Relaxed surfaces of TaO (Pm-3m)

Miller indices refer to the conventional cell with roughly a = 4.2 Å. A slab's termination, or an adsorbate's site, needn't be the most stable one. Unless it was free, the lattice is the bulk crystal's, which may come from another functional.

A (100) slab (12 O and 12 Ta atoms), relaxed in PBEsol with the first 12 atoms held:
24
Lattice="4.1909 0 0 0 4.1909 0 0 0 29.5682" pbc="T T F"
O 2.095 0 11.641
O 0 2.095 11.641
Ta 2.095 2.095 11.641
O 0 0 13.736
Ta 2.095 0 13.736
Ta 0 2.095 13.736
O 2.095 0 15.832
O 0 2.095 15.832
Ta 2.095 2.095 15.832
O 0 0 17.927
Ta 2.095 0 17.927
Ta 0 2.095 17.927
O 2.095 0 7.455
O 0 2.095 7.455
Ta 2.095 2.095 7.587
Ta 2.095 0 9.491
Ta 0 2.095 9.491
O 0 0 9.618
O 2.095 0 20.029
O 0 2.095 20.029
Ta 2.095 2.095 20.109
Ta 2.095 0 22.065
Ta 0 2.095 22.065
O 0 0 22.363

A (311) slab (27 O and 27 Ta atoms), relaxed in PBEsol with the first 21 atoms held:
54
Lattice="5.9268 0 0 2.9634 9.8285 0 0 0 27.5361" pbc="T T F"
Ta 1.482 4.021 11.873
Ta 4.445 4.021 11.873
Ta 2.963 8.935 11.873
O 5.927 2.681 12.504
O 4.445 7.595 12.504
O 7.409 7.595 12.504
Ta 1.482 1.34 13.136
Ta 4.445 1.34 13.136
Ta 5.927 6.255 13.136
O 2.963 0 13.768
O 1.482 4.914 13.768
O 4.445 4.914 13.768
Ta 2.963 3.574 14.4
Ta 4.445 8.488 14.4
Ta 7.409 8.488 14.4
O 1.482 2.234 15.032
O 4.445 2.234 15.032
O 2.963 7.148 15.032
Ta 5.927 0.894 15.663
Ta 4.445 5.808 15.663
Ta 7.409 5.808 15.663
O 2.963 8.957 8.087
Ta 2.967 6.917 8.302
O 4.454 5.67 8.704
O 7.405 5.669 8.707
Ta 4.45 9.295 9.42
Ta 7.401 9.297 9.422
Ta 5.927 4.478 9.491
O 1.478 3.12 9.997
O 4.45 3.122 9.999
O 5.926 8.143 10.341
Ta 2.962 1.882 10.612
Ta 4.44 6.711 10.567
Ta 7.417 6.713 10.559
O 1.514 0.452 11.264
O 4.415 0.454 11.264
O 2.962 5.401 11.339
O 4.534 9.471 16.199
O 7.327 9.454 16.21
O 5.916 4.457 16.319
Ta 4.396 3.131 16.88
Ta 1.487 3.17 17.014
Ta 5.917 8.102 16.951
O 4.483 6.709 17.54
O 7.389 6.758 17.545
O 2.968 1.791 17.673
Ta 1.436 0.4 18.107
Ta 4.527 0.442 18.1
Ta 2.886 5.411 18.162
O 1.726 4.048 18.763
Ta 4.421 7.772 19.268
Ta 7.4 7.845 19.282
O 2.982 9.347 19.465
O 5.915 7.338 20.404

A (111) slab (15 O and 15 Ta atoms), relaxed in PBEsol with the first 9 atoms held:
30
Lattice="5.9268 0 0 2.9634 5.1328 0 0 0 26.9981" pbc="T T F"
O 1.482 0.855 12.289
O 4.445 0.855 12.289
O 2.963 3.422 12.289
Ta 2.963 0 13.499
Ta 1.482 2.566 13.499
Ta 4.445 2.566 13.499
O 5.927 1.711 14.709
O 4.445 4.277 14.709
O 7.409 4.277 14.709
O 4.316 4.443 7.556
O 7.537 4.443 7.556
Ta 2.963 3.459 8.587
Ta 1.511 0.787 8.708
Ta 4.416 0.787 8.708
O 4.455 2.59 9.869
O 7.399 2.59 9.869
O 2.963 0.074 9.983
Ta 4.4 4.286 11.045
Ta 7.454 4.286 11.045
Ta 5.927 1.705 11.054
Ta 1.433 0.83 15.976
Ta 4.493 0.83 15.976
Ta 2.963 3.48 15.98
O 4.515 2.609 17.036
O 7.339 2.609 17.036
O 5.927 5.055 17.036
Ta 5.927 1.712 18.292
Ta 4.445 4.28 18.293
Ta 7.408 4.28 18.293
O 5.927 0.002 19.403

A (221) slab (48 O and 48 Ta atoms), relaxed in PBEsol:
96
Lattice="5.9268 0 0 0 17.7805 0 0 0 26.0757" pbc="T T F"
O 5.862 0.343 7.388
O 2.898 9.461 7.378
Ta 2.898 3.833 7.58
Ta 1.415 1.542 8.186
Ta 4.382 1.543 8.186
O 5.862 5.8 8.279
Ta 1.379 10.458 8.335
Ta 4.418 10.458 8.335
O 2.898 14.699 8.304
O 1.504 3.489 8.948
O 4.292 3.489 8.948
Ta 2.898 8.085 8.932
O 1.426 12.363 8.893
O 4.371 12.363 8.893
Ta 5.862 16.854 8.906
Ta 1.419 5.5 9.483
Ta 4.377 5.5 9.482
Ta 1.467 14.288 9.537
Ta 4.33 14.288 9.537
O 2.899 1.134 9.619
O 5.862 10.048 9.699
Ta 5.862 2.901 10.192
O 1.432 7.415 10.281
O 4.365 7.415 10.281
Ta 2.898 11.843 10.299
O 1.393 16.26 10.282
O 4.404 16.259 10.282
Ta 1.367 0.495 10.856
Ta 4.43 0.495 10.857
O 2.898 4.975 10.943
Ta 1.459 9.414 10.937
Ta 4.338 9.414 10.937
O 5.862 13.807 10.966
O 1.411 2.476 11.615
O 4.386 2.476 11.614
Ta 5.862 6.924 11.642
Ta 2.898 15.762 11.606
O 1.428 11.363 11.717
O 4.368 11.363 11.717
Ta 1.425 4.46 12.296
Ta 4.372 4.46 12.296
Ta 1.417 13.352 12.332
Ta 4.38 13.352 12.332
O 5.862 17.77 12.315
O 2.898 8.903 12.389
Ta 2.898 1.976 12.984
O 1.417 6.421 13.038
O 4.38 6.421 13.038
O 1.417 15.311 13.038
O 4.38 15.311 13.038
Ta 5.862 10.866 13.092
O 5.862 3.938 13.687
Ta 1.416 17.27 13.743
Ta 4.38 17.27 13.743
Ta 1.408 8.381 13.78
Ta 4.389 8.381 13.78
O 2.898 12.852 13.761
O 1.405 1.478 14.359
O 4.392 1.478 14.359
Ta 2.898 5.917 14.434
O 1.422 10.365 14.461
O 4.374 10.365 14.461
Ta 5.862 14.86 14.47
Ta 1.374 3.427 15.138
Ta 4.422 3.427 15.138
O 5.862 7.867 15.133
O 2.898 16.815 15.11
Ta 1.467 12.346 15.219
Ta 4.33 12.346 15.219
Ta 5.862 0.998 15.777
O 1.401 5.426 15.795
O 4.395 5.426 15.795
O 1.441 14.363 15.794
O 4.356 14.362 15.794
Ta 2.898 9.94 15.884
O 2.898 2.794 16.377
O 5.862 11.707 16.457
Ta 1.367 16.334 16.539
Ta 4.43 16.334 16.539
Ta 1.414 7.341 16.593
Ta 4.383 7.341 16.593
Ta 5.862 4.757 17.144
O 1.328 9.352 17.128
O 4.468 9.352 17.128
O 1.407 0.478 17.183
O 4.389 0.478 17.183
Ta 2.898 13.768 17.17
Ta 1.454 2.384 17.741
Ta 4.342 2.383 17.741
O 2.898 7.042 17.796
O 5.862 15.923 17.771
Ta 1.419 11.299 17.89
Ta 4.379 11.299 17.89
Ta 5.862 9.008 18.496
O 5.862 3.381 18.698
O 2.899 12.499 18.688

A (111) slab (30 O and 30 Ta atoms), relaxed in PBEsol:
60
Lattice="5.9268 0 0 0 10.2656 0 0 0 26.9981" pbc="T T F"
O 1.216 0.843 7.51
O 5.808 8.733 7.546
O 2.943 5.129 7.634
Ta 1.388 9.466 8.587
Ta 0.032 1.732 8.672
Ta 4.432 4.241 8.715
Ta 1.447 4.299 8.747
Ta 4.431 9.333 8.685
Ta 2.898 6.801 8.762
O 2.903 0.034 9.853
O 1.43 7.736 9.883
O 1.377 2.6 9.972
O 4.442 2.588 9.977
O 5.874 4.984 10.04
O 4.338 7.731 9.963
Ta 1.406 0.835 11.046
Ta 4.341 5.944 11.027
Ta 1.466 5.962 11.039
Ta 5.887 8.602 11.038
Ta 4.408 0.85 11.051
Ta 2.921 3.468 11.054
O 5.879 1.691 12.318
O 1.436 4.276 12.307
O 4.381 4.283 12.321
O 2.915 6.853 12.291
O 1.431 9.417 12.303
O 4.396 9.417 12.295
Ta 2.927 0 13.499
Ta 1.436 2.565 13.499
Ta 4.393 2.555 13.493
Ta 5.881 5.133 13.499
Ta 1.436 7.7 13.499
Ta 4.393 7.711 13.505
O 1.431 0.848 14.695
O 4.396 0.849 14.703
O 2.915 3.413 14.707
O 1.436 5.989 14.691
O 4.381 5.983 14.677
O 5.879 8.574 14.681
Ta 2.921 6.797 15.944
Ta 4.408 9.415 15.947
Ta 5.887 1.664 15.96
Ta 1.466 4.304 15.959
Ta 4.341 4.322 15.971
Ta 1.406 9.43 15.952
O 4.338 2.535 17.035
O 5.874 5.282 16.958
O 1.377 7.666 17.027
O 4.442 7.677 17.022
O 1.43 2.529 17.115
O 2.903 10.232 17.146
Ta 2.898 3.464 18.236
Ta 4.431 0.933 18.313
Ta 1.447 5.966 18.251
Ta 4.432 6.024 18.283
Ta 0.032 8.534 18.326
Ta 1.388 0.8 18.411
O 2.943 5.137 19.364
O 5.808 1.533 19.452
O 1.216 9.423 19.488

A (310) slab (48 O and 48 Ta atoms), relaxed in PBEsol:
96
Lattice="8.3818 0 0 0 13.2528 0 0 0 25.5022" pbc="T T F"
O 8.356 9.462 7.243
O 2.093 5.12 7.519
Ta 0.002 11.39 7.807
O 4.186 9.682 7.899
O 8.346 3.236 8.112
O 4.231 3.253 8.125
Ta 2.108 3.296 8.225
Ta 2.084 9.798 8.239
Ta 6.278 9.855 8.24
Ta 6.296 3.191 8.286
O 2.123 1.28 8.769
O 6.253 1.269 8.798
Ta 8.337 8.155 8.815
Ta 4.234 7.956 8.923
Ta 2.087 5.918 9.265
O 8.367 6.036 9.341
O 4.207 5.941 9.381
O 0.004 12.635 9.38
Ta 2.165 12.639 9.441
Ta 6.308 5.961 9.512
O 4.2 12.647 9.459
Ta 6.234 12.613 9.47
Ta 0.004 3.977 10.027
Ta 4.184 3.967 10.038
O 2.298 10.591 10.105
O 6.071 10.603 10.134
Ta 2.099 1.994 10.725
Ta 2.086 8.589 10.745
O 0.004 2.005 10.82
Ta 6.288 1.996 10.764
O 4.186 8.554 10.831
Ta 6.284 8.622 10.757
O 8.375 8.552 10.813
O 4.193 2.012 10.852
O 2.096 6.637 11.413
Ta 0.004 13.234 11.379
Ta 4.186 13.246 11.433
O 6.283 6.637 11.464
Ta 2.101 4.66 12.028
O 0.001 11.253 12.049
Ta 2.105 11.286 12.026
O 0.005 4.643 12.057
Ta 6.283 4.627 12.081
O 4.191 4.659 12.096
O 4.189 11.269 12.132
Ta 6.278 11.299 12.068
O 2.096 2.66 12.742
Ta 0.002 9.277 12.728
O 6.287 2.641 12.76
Ta 4.192 9.277 12.774
O 0 0.642 13.406
Ta 2.093 0.674 13.422
O 4.196 0.658 13.445
Ta 2.087 7.255 13.434
O 8.38 7.285 13.371
Ta 6.292 0.641 13.475
O 4.192 7.301 13.453
Ta 6.296 7.268 13.477
O 2.092 11.916 14.038
Ta 4.195 5.32 14.123
Ta 8.377 5.308 14.069
O 6.287 11.917 14.09
O 0.002 3.29 14.65
Ta 2.097 3.306 14.738
O 4.195 3.296 14.683
Ta 2.093 9.932 14.745
O 4.184 10.002 14.689
O 8.377 10 14.671
Ta 6.29 3.307 14.778
Ta 6.276 9.965 14.757
O 1.88 7.951 15.368
O 6.489 7.963 15.397
Ta 4.195 1.324 15.476
Ta 8.375 1.334 15.464
O 0.009 5.907 16.043
Ta 2.043 5.941 16.032
Ta 2.117 12.593 15.99
O 4.195 5.919 16.122
Ta 6.356 5.915 16.061
O 0.016 12.613 16.121
O 4.176 12.518 16.161
Ta 6.278 12.636 16.237
Ta 0.043 10.598 16.579
O 2.062 4.032 16.704
O 6.314 4.021 16.733
Ta 4.146 10.399 16.687
Ta 2.105 2.111 17.216
Ta 6.299 2.006 17.277
Ta 2.087 8.699 17.262
Ta 6.274 8.756 17.263
O 0.04 2.048 17.377
O 4.155 2.065 17.39
O 8.376 8.872 17.603
Ta 4.193 7.164 17.695
O 6.284 0.181 17.983
O 4.165 9.092 18.259

A (310) slab (24 O and 24 Ta atoms), relaxed in PBEsol with the first 20 atoms held:
48
Lattice="4.1909 0 0 0 13.2528 0 0 0 26.8275" pbc="T T F"
O 2.095 1.325 11.426
Ta 0 7.952 11.426
O 0 5.964 12.088
Ta 2.095 5.964 12.088
O 0 12.59 12.088
Ta 2.095 12.59 12.088
Ta 0 3.976 12.751
O 2.095 10.602 12.751
O 0 1.988 13.414
Ta 2.095 1.988 13.414
O 0 8.614 13.414
Ta 2.095 8.614 13.414
Ta 0 0 14.076
O 2.095 6.626 14.076
O 0 4.638 14.739
Ta 2.095 4.638 14.739
O 0 11.265 14.739
Ta 2.095 11.265 14.739
O 2.095 2.651 15.402
Ta 0 9.277 15.402
O 2.095 13.071 7.588
O 0 11.133 8.18
Ta 2.095 11.231 8.25
O 2.095 9.192 8.806
Ta 2.095 0.505 9.37
O 0 0.601 9.451
O 0 7.273 9.492
Ta 2.095 7.321 9.593
O 2.095 5.3 10.135
Ta 0 11.912 10.062
Ta 2.095 9.894 10.735
O 0 3.353 10.805
Ta 2.095 3.39 10.852
O 0 9.947 10.867
O 0 0.755 16.005
Ta 2.095 0.704 16.084
O 0 7.265 16.125
Ta 2.095 7.29 16.059
O 2.095 11.996 16.639
Ta 0 5.24 16.655
Ta 2.095 3.254 17.34
O 0 10.022 17.424
Ta 2.095 10.074 17.374
O 0 3.38 17.654
Ta 0 1.21 18.025
Ta 2.095 12.804 18.573
Ta 0 11.269 19.052
O 0 13.222 19.658
